Relaxed structures from a DFT study of an adlayer of atomic P on Si-terminated hexagonal MoSi2(10-11)

They can include metastable forms and reference structures, such as a clean host or a free molecule. Learned potentials proposed many of the starting structures, and made any amorphous part.

A slab (Mo18P16Si42), relaxed in rev-vdW-DF2 with the first 27 atoms held:
76
Lattice="10.3614 0 0 -1.1248 10.3002 0 0 0 22.5" pbc="T T F"
Si 4.466 0.665 6
Si 9.451 2.389 6.018
Si 7.545 4.098 6
Si 2.169 5.822 6.018
Si 0.262 7.532 6
Si 5.248 9.255 6.018
Si 1.502 1.751 6.596
Si 4.58 5.184 6.596
Si 7.659 8.617 6.596
Si 7.383 1.099 7.139
Mo 5.476 2.832 7.148
Si 0.1 4.532 7.139
Mo 8.555 6.265 7.148
Si 3.179 7.965 7.139
Mo 1.273 9.699 7.148
Mo 9.818 0.487 7.717
Mo 2.536 3.92 7.717
Mo 5.614 7.354 7.717
Si 3.408 1.566 8.296
Mo 8.417 3.292 8.287
Si 6.487 4.999 8.296
Mo 1.134 6.726 8.287
Si -0.796 8.433 8.296
Mo 4.213 10.159 8.287
Si 0.491 2.657 8.839
Si 3.57 6.09 8.839
Si 6.649 9.524 8.839
Si 4.465 3.792 9.341
Si 1.388 0.367 9.388
Si 6.345 2.063 9.375
Si 9.442 5.533 9.405
Si 7.552 7.221 9.394
Si 2.159 8.986 9.399
Si 8.761 1.455 10.043
Si 1.5 4.89 10.01
Si 4.558 8.299 9.979
Si 7.327 4.16 10.463
Si 4.209 0.864 10.637
Mo 2.303 2.562 10.56
Mo 5.502 5.936 10.595
Si 0.102 7.696 10.561
Mo 8.514 9.413 10.58
Mo 6.654 0.169 11.15
Mo 2.576 7.032 11.141
Mo 9.7 3.662 11.172
Mo 5.341 3.001 11.534
Si 6.407 8.061 11.678
Mo 1.1 9.873 11.695
Si 3.389 4.587 11.816
Mo 8.432 6.504 11.793
Si 0.33 1.278 11.858
Si 0.48 5.82 12.17
Si 3.425 9.244 12.155
Si 7.584 2.247 12.323
Si 1.256 3.503 12.736
Si 7.331 10.167 12.713
Si 4.539 6.994 12.79
Si 6.488 4.798 12.859
Si 9.412 8.609 12.865
P 8.689 4.163 13.374
P 1.946 6.791 13.595
P 4.435 2.514 13.718
Si 2.889 0.789 13.83
P 4.864 9.781 13.76
P 0.934 8.658 14.108
P 10.12 1.243 14.205
P 7.399 6.962 14.202
P 3.342 4.364 14.267
P 9.383 6.059 14.265
P 8.288 2.383 14.666
P 8.162 9.5 14.672
P 1.339 3.773 15.029
P 4.342 6.226 14.975
P 4.812 0.822 15.131
P 6.313 5.178 15.081
P 1.494 1.571 15.545

A slab (Mo18P16Si42), relaxed in rev-vdW-DF2 with the first 27 atoms held:
76
Lattice="10.3614 0 0 -1.1248 10.3002 0 0 0 22.5" pbc="T T F"
Si 4.466 0.665 6
Si 9.451 2.389 6.018
Si 7.545 4.098 6
Si 2.169 5.822 6.018
Si 0.262 7.532 6
Si 5.248 9.255 6.018
Si 1.502 1.751 6.596
Si 4.58 5.184 6.596
Si 7.659 8.617 6.596
Si 7.383 1.099 7.139
Mo 5.476 2.832 7.148
Si 0.1 4.532 7.139
Mo 8.555 6.265 7.148
Si 3.179 7.965 7.139
Mo 1.273 9.699 7.148
Mo 9.818 0.487 7.717
Mo 2.536 3.92 7.717
Mo 5.614 7.354 7.717
Si 3.408 1.566 8.296
Mo 8.417 3.292 8.287
Si 6.487 4.999 8.296
Mo 1.134 6.726 8.287
Si -0.796 8.433 8.296
Mo 4.213 10.159 8.287
Si 0.491 2.657 8.839
Si 3.57 6.09 8.839
Si 6.649 9.524 8.839
Si 1.381 0.361 9.352
Si 6.354 2.071 9.397
Si 4.469 3.769 9.403
Si 9.447 5.518 9.396
Si 7.563 7.215 9.377
Si 2.163 8.963 9.367
Si 8.755 1.438 9.979
Si 1.505 4.866 9.998
Si 4.576 8.277 9.96
Si 7.349 4.158 10.496
Si 0.099 7.673 10.527
Mo 8.508 9.394 10.54
Si 4.24 0.836 10.568
Mo 2.322 2.523 10.661
Mo 5.497 5.898 10.668
Mo 6.686 0.142 11.109
Mo 2.574 7.042 11.122
Mo 9.719 3.656 11.195
Mo 1.069 9.85 11.594
Mo 5.384 2.969 11.67
Mo 8.467 6.529 11.749
Si 6.438 8.091 11.694
Si 0.201 1.251 11.827
Si 3.38 4.623 11.846
Si 3.407 9.247 12.126
Si 0.518 5.814 12.177
Si 7.72 2.235 12.316
Si 7.441 10.288 12.678
Si 1.231 3.54 12.839
Si 4.529 7.047 12.76
Si -0.862 8.653 12.822
Si 6.559 4.955 12.897
Si 2.517 1.296 13.252
P 8.693 4.215 13.432
P 4.705 1.529 13.506
P 1.974 6.856 13.581
P 4.807 10.004 13.668
P 7.532 7.252 13.994
P 1.057 8.775 14.046
P -0.101 1.382 14.243
P 9.459 6.127 14.216
P 3.519 4.572 14.254
P 5.352 3.283 14.512
P 8.23 9.521 14.624
P 8.361 2.437 14.733
P 4.318 6.518 14.966
P 1.565 3.871 15.1
P 6.421 5.687 15.093
P 1.769 1.622 15.446

A slab (Mo18P16Si42), relaxed in rev-vdW-DF2 with the first 27 atoms held:
76
Lattice="10.3614 0 0 -1.1248 10.3002 0 0 0 22.5" pbc="T T F"
Si 4.466 0.665 6
Si 9.451 2.389 6.018
Si 7.545 4.098 6
Si 2.169 5.822 6.018
Si 0.262 7.532 6
Si 5.248 9.255 6.018
Si 1.502 1.751 6.596
Si 4.58 5.184 6.596
Si 7.659 8.617 6.596
Si 7.383 1.099 7.139
Mo 5.476 2.832 7.148
Si 0.1 4.532 7.139
Mo 8.555 6.265 7.148
Si 3.179 7.965 7.139
Mo 1.273 9.699 7.148
Mo 9.818 0.487 7.717
Mo 2.536 3.92 7.717
Mo 5.614 7.354 7.717
Si 3.408 1.566 8.296
Mo 8.417 3.292 8.287
Si 6.487 4.999 8.296
Mo 1.134 6.726 8.287
Si -0.796 8.433 8.296
Mo 4.213 10.159 8.287
Si 0.491 2.657 8.839
Si 3.57 6.09 8.839
Si 6.649 9.524 8.839
Si 1.384 0.347 9.35
Si 6.346 2.069 9.394
Si 4.479 3.769 9.386
Si 9.449 5.519 9.386
Si 7.559 7.211 9.36
Si 2.168 8.96 9.365
Si 8.736 1.431 9.957
Si 1.507 4.863 10.032
Si 4.571 8.283 9.957
Si 7.349 4.162 10.498
Si 0.099 7.682 10.512
Mo 8.503 9.379 10.523
Si 4.236 0.838 10.571
Mo 2.294 2.527 10.73
Mo 5.492 5.903 10.66
Mo 6.697 0.145 11.117
Mo 2.569 7.039 11.11
Mo 9.719 3.703 11.219
Mo 1.088 9.83 11.595
Si 0.191 1.192 11.69
Mo 5.388 2.969 11.659
Mo 8.442 6.55 11.731
Si 6.422 8.109 11.689
Si 3.429 4.624 11.79
Si 0.439 5.829 12.133
Si 3.415 9.253 12.146
Si 7.718 2.245 12.322
Si 8.624 0.032 12.672
Si 4.515 7.071 12.738
Si -0.85 8.653 12.806
Si 6.513 4.973 12.896
Si 1.01 3.284 13.004
Si 2.557 1.261 13.268
P 8.634 4.267 13.436
P 4.739 1.542 13.505
P 1.925 6.75 13.528
P 4.831 10.016 13.674
P 7.49 7.336 13.926
P 1.045 8.693 14.04
P 3.467 4.623 14.182
P 9.411 6.172 14.2
P -0.034 1.514 14.25
P 5.301 3.336 14.493
P 8.173 9.414 14.6
P 8.35 2.465 14.733
P 4.253 6.547 14.928
P 6.389 5.812 15.078
P 1.603 3.926 15.151
P 1.839 1.689 15.491

A slab (Mo18P17Si42), relaxed in rev-vdW-DF2 with the first 27 atoms held:
77
Lattice="10.3614 0 0 -1.1248 10.3002 0 0 0 22.5" pbc="T T F"
Si 4.466 0.665 6
Si 9.451 2.389 6.018
Si 7.545 4.098 6
Si 2.169 5.822 6.018
Si 0.262 7.532 6
Si 5.248 9.255 6.018
Si 1.502 1.751 6.596
Si 4.58 5.184 6.596
Si 7.659 8.617 6.596
Si 7.383 1.099 7.139
Mo 5.476 2.832 7.148
Si 0.1 4.532 7.139
Mo 8.555 6.265 7.148
Si 3.179 7.965 7.139
Mo 1.273 9.699 7.148
Mo 9.818 0.487 7.717
Mo 2.536 3.92 7.717
Mo 5.614 7.354 7.717
Si 3.408 1.566 8.296
Mo 8.417 3.292 8.287
Si 6.487 4.999 8.296
Mo 1.134 6.726 8.287
Si -0.796 8.433 8.296
Mo 4.213 10.159 8.287
Si 0.491 2.657 8.839
Si 3.57 6.09 8.839
Si 6.649 9.524 8.839
Si 1.384 0.366 9.354
Si 6.354 2.059 9.387
Si 4.471 3.769 9.403
Si 9.466 5.524 9.379
Si 7.561 7.208 9.386
Si 2.166 8.96 9.377
Si 1.53 4.833 9.939
Si 8.763 1.416 9.969
Si 4.585 8.282 9.954
Si 7.35 4.141 10.463
Si 0.104 7.662 10.526
Si 4.261 0.837 10.576
Mo 2.343 2.509 10.623
Mo 8.504 9.36 10.598
Mo 5.52 5.897 10.678
Mo 6.704 0.136 11.137
Mo 9.739 3.643 11.104
Mo 2.553 7.042 11.172
Mo 1.066 9.871 11.638
Mo 5.384 2.98 11.664
Si 6.444 8.13 11.721
Si 0.173 1.248 11.837
Mo 8.516 6.495 11.77
Si 3.346 4.62 11.882
Si 0.618 5.72 12.137
Si 3.43 9.254 12.141
Si 7.746 2.253 12.29
Si 4.51 7.053 12.75
Si 8.598 0.048 12.762
Si 1.245 3.547 12.839
Si -0.753 8.573 12.796
Si 6.486 4.97 12.882
P 8.741 4.358 13.222
Si 2.471 1.345 13.324
P 4.688 1.572 13.51
P 2.053 7.027 13.681
P 4.786 10.056 13.688
P 7.366 7.533 13.846
P -0.534 6.028 14.073
P 1.352 9.003 14.052
P 3.555 4.572 14.287
P -0.126 1.649 14.357
P 5.393 3.301 14.541
P 8.292 2.73 14.694
P 8.808 0.08 15.023
P 6.495 5.882 14.976
P 4.262 6.574 14.973
P 8.991 8.539 15.013
P 1.594 3.942 15.142
P 1.754 1.716 15.563

A slab (Mo18P17Si42), relaxed in rev-vdW-DF2 with the first 27 atoms held:
77
Lattice="10.3614 0 0 -1.1248 10.3002 0 0 0 22.5" pbc="T T F"
Si 4.466 0.665 6
Si 9.451 2.389 6.018
Si 7.545 4.098 6
Si 2.169 5.822 6.018
Si 0.262 7.532 6
Si 5.248 9.255 6.018
Si 1.502 1.751 6.596
Si 4.58 5.184 6.596
Si 7.659 8.617 6.596
Si 7.383 1.099 7.139
Mo 5.476 2.832 7.148
Si 0.1 4.532 7.139
Mo 8.555 6.265 7.148
Si 3.179 7.965 7.139
Mo 1.273 9.699 7.148
Mo 9.818 0.487 7.717
Mo 2.536 3.92 7.717
Mo 5.614 7.354 7.717
Si 3.408 1.566 8.296
Mo 8.417 3.292 8.287
Si 6.487 4.999 8.296
Mo 1.134 6.726 8.287
Si -0.796 8.433 8.296
Mo 4.213 10.159 8.287
Si 0.491 2.657 8.839
Si 3.57 6.09 8.839
Si 6.649 9.524 8.839
Si 1.375 0.365 9.361
Si 6.351 2.053 9.393
Si 4.468 3.768 9.396
Si 9.45 5.527 9.393
Si 7.56 7.213 9.375
Si 2.17 8.97 9.374
Si 8.762 1.433 9.968
Si 1.492 4.877 10.008
Si 4.601 8.27 9.96
Si 7.334 4.138 10.475
Si 0.116 7.672 10.513
Si 4.261 0.856 10.57
Mo 8.515 9.373 10.555
Mo 2.303 2.534 10.684
Mo 5.49 5.881 10.666
Mo 6.738 0.122 11.134
Mo 9.7 3.654 11.129
Mo 2.581 7.07 11.14
Mo 1.081 9.869 11.616
Mo 5.362 2.957 11.652
Mo 8.476 6.502 11.725
Si 6.445 8.063 11.74
Si 0.181 1.288 11.815
Si 3.357 4.643 11.871
Si 3.454 9.257 12.084
Si 7.723 2.204 12.298
Si 0.542 5.905 12.252
Si -0.736 8.563 12.718
Si 7.554 10.293 12.716
Si 1.175 3.675 12.838
Si 4.52 7.051 12.77
Si 6.482 4.961 12.879
Si 2.469 1.354 13.304
P 8.626 4.238 13.292
P 4.677 1.519 13.49
P 1.956 7.031 13.655
P 4.811 10.008 13.671
P 7.532 7.331 14.013
P 1.497 9.209 14.094
P 9.37 6.041 14.241
P -0.098 1.647 14.336
P 3.529 4.58 14.257
P 5.351 3.263 14.502
P 8.244 2.553 14.699
P 8.106 10.092 14.924
P 6.41 5.729 15.04
P 4.275 6.538 14.966
P -0.538 8.611 14.99
P 1.571 4.009 15.122
P 1.78 1.791 15.531

A slab (Mo18P17Si42), relaxed in rev-vdW-DF2 with the first 27 atoms held:
77
Lattice="10.3614 0 0 -1.1248 10.3002 0 0 0 22.5" pbc="T T F"
Si 4.466 0.665 6
Si 9.451 2.389 6.018
Si 7.545 4.098 6
Si 2.169 5.822 6.018
Si 0.262 7.532 6
Si 5.248 9.255 6.018
Si 1.502 1.751 6.596
Si 4.58 5.184 6.596
Si 7.659 8.617 6.596
Si 7.383 1.099 7.139
Mo 5.476 2.832 7.148
Si 0.1 4.532 7.139
Mo 8.555 6.265 7.148
Si 3.179 7.965 7.139
Mo 1.273 9.699 7.148
Mo 9.818 0.487 7.717
Mo 2.536 3.92 7.717
Mo 5.614 7.354 7.717
Si 3.408 1.566 8.296
Mo 8.417 3.292 8.287
Si 6.487 4.999 8.296
Mo 1.134 6.726 8.287
Si -0.796 8.433 8.296
Mo 4.213 10.159 8.287
Si 0.491 2.657 8.839
Si 3.57 6.09 8.839
Si 6.649 9.524 8.839
Si 1.398 0.355 9.399
Si 6.343 2.086 9.377
Si 4.475 3.791 9.356
Si 9.445 5.53 9.394
Si 7.559 7.208 9.387
Si 2.17 8.972 9.412
Si 8.766 1.442 9.974
Si 1.521 4.863 9.987
Si 4.588 8.28 9.98
Si 7.326 4.178 10.463
Si 4.208 0.848 10.647
Mo 2.308 2.529 10.584
Mo 5.516 5.961 10.648
Si 0.099 7.701 10.559
Mo 8.513 9.378 10.568
Mo 6.673 0.222 11.06
Mo 2.561 7.01 11.124
Mo 9.733 3.645 11.155
Mo 5.328 3.011 11.57
Si 6.5 8.116 11.708
Si 0.294 1.238 11.841
Si 3.354 4.544 11.8
Mo 8.43 6.468 11.814
Mo 1.117 9.828 11.781
Si 0.442 5.792 12.066
Si 7.649 2.314 12.233
Si 3.556 9.182 12.153
Si 8.53 0.08 12.655
Si 1.203 3.434 12.805
Si 4.414 6.828 12.819
Si 9.278 8.597 12.847
Si 6.499 4.805 12.889
P 8.721 4.138 13.366
P 6.065 0.268 13.517
P 1.882 6.607 13.542
Si 2.716 1.278 13.618
P 5.652 8.45 13.853
P 4.571 2.498 13.966
P 3.303 4.273 14.194
P 0.726 8.354 14.183
P 2.547 9.598 14.193
P 10.169 1.319 14.253
P 9.466 5.936 14.306
P 7.524 6.842 14.389
P 8.162 9.617 14.647
P 8.275 2.39 14.659
P 4.279 6.083 14.984
P 1.339 3.812 15.116
P 6.299 5.105 15.128
P 1.543 1.619 15.608

A slab (Mo18P17Si42), relaxed in rev-vdW-DF2 with the first 27 atoms held:
77
Lattice="10.3614 0 0 -1.1248 10.3002 0 0 0 22.5" pbc="T T F"
Si 4.466 0.665 6
Si 9.451 2.389 6.018
Si 7.545 4.098 6
Si 2.169 5.822 6.018
Si 0.262 7.532 6
Si 5.248 9.255 6.018
Si 1.502 1.751 6.596
Si 4.58 5.184 6.596
Si 7.659 8.617 6.596
Si 7.383 1.099 7.139
Mo 5.476 2.832 7.148
Si 0.1 4.532 7.139
Mo 8.555 6.265 7.148
Si 3.179 7.965 7.139
Mo 1.273 9.699 7.148
Mo 9.818 0.487 7.717
Mo 2.536 3.92 7.717
Mo 5.614 7.354 7.717
Si 3.408 1.566 8.296
Mo 8.417 3.292 8.287
Si 6.487 4.999 8.296
Mo 1.134 6.726 8.287
Si -0.796 8.433 8.296
Mo 4.213 10.159 8.287
Si 0.491 2.657 8.839
Si 3.57 6.09 8.839
Si 6.649 9.524 8.839
Si 1.387 0.367 9.344
Si 6.357 2.115 9.399
Si 4.463 3.803 9.359
Si 9.433 5.505 9.398
Si 7.554 7.226 9.351
Si 2.166 8.967 9.387
Si 8.759 1.456 9.997
Si 1.505 4.866 10.014
Si 4.553 8.328 10.047
Mo 5.437 6 10.522
Si 0.111 7.683 10.537
Si 4.224 0.835 10.6
Mo 2.332 2.515 10.558
Si 7.311 4.271 10.604
Mo 8.51 9.413 10.578
Mo 6.654 0.202 11.11
Mo 9.743 3.622 11.239
Mo 2.566 7.052 11.169
Mo 5.325 3.021 11.627
Mo 1.047 9.877 11.605
Si 3.359 4.575 11.741
Mo 8.487 6.497 11.652
Si 6.435 8.024 11.741
Si 0.231 1.232 11.837
Si 7.662 2.258 12.225
Si 0.49 5.804 12.154
Si 3.365 9.253 12.189
Si 7.312 10.165 12.69
Si 1.426 3.56 12.918
Si 4.399 6.619 12.911
Si 9.408 8.519 12.883
Si 2.555 1.317 13.297
P 8.766 4.04 13.486
Si 6.4 4.224 13.485
P 7.108 6.31 13.62
P 4.777 10.254 13.594
P 4.713 1.804 13.665
P 1.851 6.778 13.683
P 0.988 8.77 14.021
P 5.784 8.001 14.111
P 10.134 1.074 14.237
P 9.178 6.125 14.229
P 8.127 9.421 14.635
P 8.344 2.247 14.701
P 3.165 3.848 14.74
P 4.167 5.73 15.124
P 1.04 3.629 15.256
P 1.538 1.419 15.475
P 5.924 4.288 15.699
P 4.596 2.473 15.796

A slab (Mo18P18Si42), relaxed in rev-vdW-DF2 with the first 27 atoms held:
78
Lattice="10.3614 0 0 -1.1248 10.3002 0 0 0 22.5" pbc="T T F"
Si 4.466 0.665 6
Si 9.451 2.389 6.018
Si 7.545 4.098 6
Si 2.169 5.822 6.018
Si 0.262 7.532 6
Si 5.248 9.255 6.018
Si 1.502 1.751 6.596
Si 4.58 5.184 6.596
Si 7.659 8.617 6.596
Si 7.383 1.099 7.139
Mo 5.476 2.832 7.148
Si 0.1 4.532 7.139
Mo 8.555 6.265 7.148
Si 3.179 7.965 7.139
Mo 1.273 9.699 7.148
Mo 9.818 0.487 7.717
Mo 2.536 3.92 7.717
Mo 5.614 7.354 7.717
Si 3.408 1.566 8.296
Mo 8.417 3.292 8.287
Si 6.487 4.999 8.296
Mo 1.134 6.726 8.287
Si -0.796 8.433 8.296
Mo 4.213 10.159 8.287
Si 0.491 2.657 8.839
Si 3.57 6.09 8.839
Si 6.649 9.524 8.839
Si 1.387 0.339 9.372
Si 6.358 2.067 9.373
Si 4.466 3.772 9.372
Si 9.437 5.5 9.373
Si 7.545 7.205 9.372
Si 2.154 8.934 9.374
Si 8.753 1.477 10.062
Si 1.47 4.911 10.062
Si 4.549 8.344 10.062
Si 4.255 0.702 10.482
Si 7.334 4.135 10.482
Si 0.052 7.568 10.482
Mo 2.348 2.519 10.643
Mo 5.426 5.953 10.643
Mo 8.505 9.386 10.643
Mo 6.72 0.253 11.114
Mo 9.799 3.687 11.115
Mo 2.516 7.12 11.115
Si 0.265 1.225 11.737
Mo 5.297 2.977 11.658
Si 3.344 4.658 11.737
Mo 8.375 6.411 11.658
Si 6.422 8.091 11.737
Mo 1.093 9.844 11.658
Si 7.594 2.343 12.709
Si 0.311 5.776 12.709
Si 3.39 9.21 12.709
Si 3.317 1.55 12.763
Si 1.242 3.406 12.752
Si 6.395 4.983 12.763
Si 4.321 6.839 12.752
Si -0.887 8.417 12.763
Si 7.4 10.274 12.751
P 5.544 0.894 13.117
P 8.622 4.327 13.117
P 1.34 7.761 13.117
P 9.717 1.646 13.885
P 2.434 5.08 13.885
P 5.513 8.513 13.885
P 1.867 0.01 14.248
P 4.947 3.444 14.247
P 8.025 6.877 14.247
P 6.492 1.921 14.829
P 9.571 5.355 14.829
P 2.289 8.788 14.83
P 3.141 1.832 15.017
P 1.496 3.343 14.989
P 6.221 5.265 15.017
P 4.576 6.775 14.989
P 9.299 8.698 15.017
P 7.654 10.208 14.989

A slab (Mo18P18Si42), relaxed in rev-vdW-DF2 with the first 27 atoms held:
78
Lattice="10.3614 0 0 -1.1248 10.3002 0 0 0 22.5" pbc="T T F"
Si 4.466 0.665 6
Si 9.451 2.389 6.018
Si 7.545 4.098 6
Si 2.169 5.822 6.018
Si 0.262 7.532 6
Si 5.248 9.255 6.018
Si 1.502 1.751 6.596
Si 4.58 5.184 6.596
Si 7.659 8.617 6.596
Si 7.383 1.099 7.139
Mo 5.476 2.832 7.148
Si 0.1 4.532 7.139
Mo 8.555 6.265 7.148
Si 3.179 7.965 7.139
Mo 1.273 9.699 7.148
Mo 9.818 0.487 7.717
Mo 2.536 3.92 7.717
Mo 5.614 7.354 7.717
Si 3.408 1.566 8.296
Mo 8.417 3.292 8.287
Si 6.487 4.999 8.296
Mo 1.134 6.726 8.287
Si -0.796 8.433 8.296
Mo 4.213 10.159 8.287
Si 0.491 2.657 8.839
Si 3.57 6.09 8.839
Si 6.649 9.524 8.839
Si 1.388 0.372 9.337
Si 6.349 2.08 9.383
Si 4.468 3.782 9.366
Si 9.452 5.521 9.394
Si 7.548 7.207 9.374
Si 2.153 8.964 9.377
Si 8.744 1.422 9.973
Si 1.516 4.865 10.026
Si 4.557 8.283 9.955
Si 7.355 4.173 10.498
Si 0.11 7.708 10.548
Si 4.249 0.833 10.597
Mo 2.308 2.541 10.601
Mo 5.497 5.917 10.63
Mo 8.498 9.368 10.551
Mo 6.72 0.182 11.098
Mo 9.719 3.659 11.239
Mo 2.557 7.022 11.154
Mo 5.34 2.988 11.623
Si 6.403 8.131 11.639
Mo 1.09 9.849 11.595
Si 0.241 1.192 11.69
Si 3.423 4.603 11.8
Mo 8.45 6.592 11.798
Si 0.41 5.763 12.09
Si 3.435 9.203 12.2
Si 7.666 2.226 12.312
Si 4.575 7.065 12.749
Si 7.509 10.295 12.745
Si -0.703 8.703 12.804
Si 6.505 4.923 12.892
Si 1.082 3.273 12.992
P 4.54 1.609 13.42
P 8.605 4.139 13.475
P 1.939 6.471 13.515
P 4.837 10.263 13.588
Si 2.38 1.13 13.664
P 7.482 7.26 13.985
P 1.941 9.321 14.09
P 3.351 4.737 14.194
P 9.386 6.137 14.225
P -0.084 1.517 14.404
P 5.229 3.315 14.437
P 8.139 2.319 14.71
P 7.147 9.3 14.836
P -0.989 9.587 14.916
P 4.314 6.59 14.957
P 0.841 7.658 14.99
P 6.368 5.724 15.09
P 1.497 4.005 15.198
P 1.717 1.884 15.804

A slab (Mo18P18Si42), relaxed in rev-vdW-DF2 with the first 27 atoms held:
78
Lattice="10.3614 0 0 -1.1248 10.3002 0 0 0 22.5" pbc="T T F"
Si 4.466 0.665 6
Si 9.451 2.389 6.018
Si 7.545 4.098 6
Si 2.169 5.822 6.018
Si 0.262 7.532 6
Si 5.248 9.255 6.018
Si 1.502 1.751 6.596
Si 4.58 5.184 6.596
Si 7.659 8.617 6.596
Si 7.383 1.099 7.139
Mo 5.476 2.832 7.148
Si 0.1 4.532 7.139
Mo 8.555 6.265 7.148
Si 3.179 7.965 7.139
Mo 1.273 9.699 7.148
Mo 9.818 0.487 7.717
Mo 2.536 3.92 7.717
Mo 5.614 7.354 7.717
Si 3.408 1.566 8.296
Mo 8.417 3.292 8.287
Si 6.487 4.999 8.296
Mo 1.134 6.726 8.287
Si -0.796 8.433 8.296
Mo 4.213 10.159 8.287
Si 0.491 2.657 8.839
Si 3.57 6.09 8.839
Si 6.649 9.524 8.839
Si 7.555 7.234 9.347
Si 1.384 0.372 9.356
Si 6.357 2.118 9.397
Si 4.466 3.811 9.35
Si 9.434 5.523 9.401
Si 2.149 8.967 9.41
Si 8.763 1.455 9.992
Si 1.501 4.865 10.012
Si 4.544 8.321 10.045
Mo 2.337 2.53 10.536
Mo 5.441 6.005 10.513
Mo 8.507 9.414 10.515
Si 7.317 4.275 10.604
Si 0.1 7.719 10.583
Si 4.222 0.835 10.658
Mo 6.681 0.218 11.091
Mo 9.738 3.621 11.236
Mo 2.555 7.022 11.221
Mo 5.313 3.028 11.617
Mo 1.031 9.873 11.646
Si 3.354 4.566 11.725
Mo 8.483 6.524 11.664
Si 6.461 8.071 11.723
Si 0.252 1.24 11.853
Si 0.436 5.777 12.112
Si 7.656 2.249 12.227
Si 3.377 9.174 12.275
Si 7.416 10.185 12.638
Si 1.374 3.522 12.947
Si 4.454 6.63 12.878
Si -0.697 8.511 12.992
P 6.015 0.064 13.541
Si 2.454 1.292 13.522
P 8.731 3.995 13.492
Si 6.381 4.251 13.463
P 4.665 1.829 13.639
P 7.075 6.355 13.609
P 1.835 6.435 13.723
P 5.76 8.087 14.084
P 1.972 9.466 14.138
P 9.125 6.063 14.211
P 10.127 1.125 14.321
P 8.201 9.432 14.603
P 8.26 2.211 14.698
P 3.111 3.902 14.752
P 0.608 7.882 14.869
P 4.16 5.755 15.09
P 0.977 3.756 15.293
P 1.415 1.579 15.681
P 5.918 4.296 15.685
P 4.562 2.518 15.777

A slab (Mo18P18Si42), relaxed in rev-vdW-DF2 with the first 27 atoms held:
78
Lattice="10.3614 0 0 -1.1248 10.3002 0 0 0 22.5" pbc="T T F"
Si 4.466 0.665 6
Si 9.451 2.389 6.018
Si 7.545 4.098 6
Si 2.169 5.822 6.018
Si 0.262 7.532 6
Si 5.248 9.255 6.018
Si 1.502 1.751 6.596
Si 4.58 5.184 6.596
Si 7.659 8.617 6.596
Si 7.383 1.099 7.139
Mo 5.476 2.832 7.148
Si 0.1 4.532 7.139
Mo 8.555 6.265 7.148
Si 3.179 7.965 7.139
Mo 1.273 9.699 7.148
Mo 9.818 0.487 7.717
Mo 2.536 3.92 7.717
Mo 5.614 7.354 7.717
Si 3.408 1.566 8.296
Mo 8.417 3.292 8.287
Si 6.487 4.999 8.296
Mo 1.134 6.726 8.287
Si -0.796 8.433 8.296
Mo 4.213 10.159 8.287
Si 0.491 2.657 8.839
Si 3.57 6.09 8.839
Si 6.649 9.524 8.839
Si 1.388 0.37 9.34
Si 4.455 3.814 9.334
Si 6.34 2.074 9.366
Si 9.464 5.53 9.39
Si 7.546 7.22 9.37
Si 2.157 8.964 9.408
Si 8.736 1.433 9.957
Si 4.563 8.274 9.98
Si 1.542 4.885 10.076
Si 7.324 4.196 10.474
Mo 8.512 9.378 10.512
Si 4.228 0.862 10.623
Mo 2.294 2.537 10.602
Mo 5.495 5.955 10.592
Si 0.103 7.713 10.578
Mo 6.688 0.166 11.165
Mo 9.7 3.69 11.188
Mo 2.562 7.015 11.238
Mo 5.33 3.006 11.515
Si 0.231 1.212 11.645
Si 6.396 8.107 11.712
Mo 1.086 9.885 11.658
Mo 8.405 6.527 11.787
Si 3.455 4.599 11.905
Si 0.394 5.796 12.127
Si 7.653 2.281 12.244
Si 3.478 9.251 12.197
Si 7.551 10.286 12.647
Si 6.321 4.82 12.908
Si 4.524 7.135 13.009
Si -0.721 8.593 12.954
Si 0.874 3.298 13.097
P 8.57 4.245 13.342
Si 2.494 1.388 13.495
P 4.66 2.034 13.594
P 1.866 6.527 13.616
P 6.069 0.375 13.683
P 7.264 7.247 13.966
P 1.754 9.504 14.079
P -0.14 1.479 14.25
P 9.156 6.104 14.279
P 3.114 4.606 14.449
P 8.21 2.43 14.609
P 8.09 9.341 14.594
P 3.839 9.043 14.65
P 0.558 7.781 14.875
P 6.09 4.725 15.236
P 4.389 6.227 15.165
P 1.16 3.994 15.302
P 4.561 3.117 15.487
P 1.594 1.835 15.704
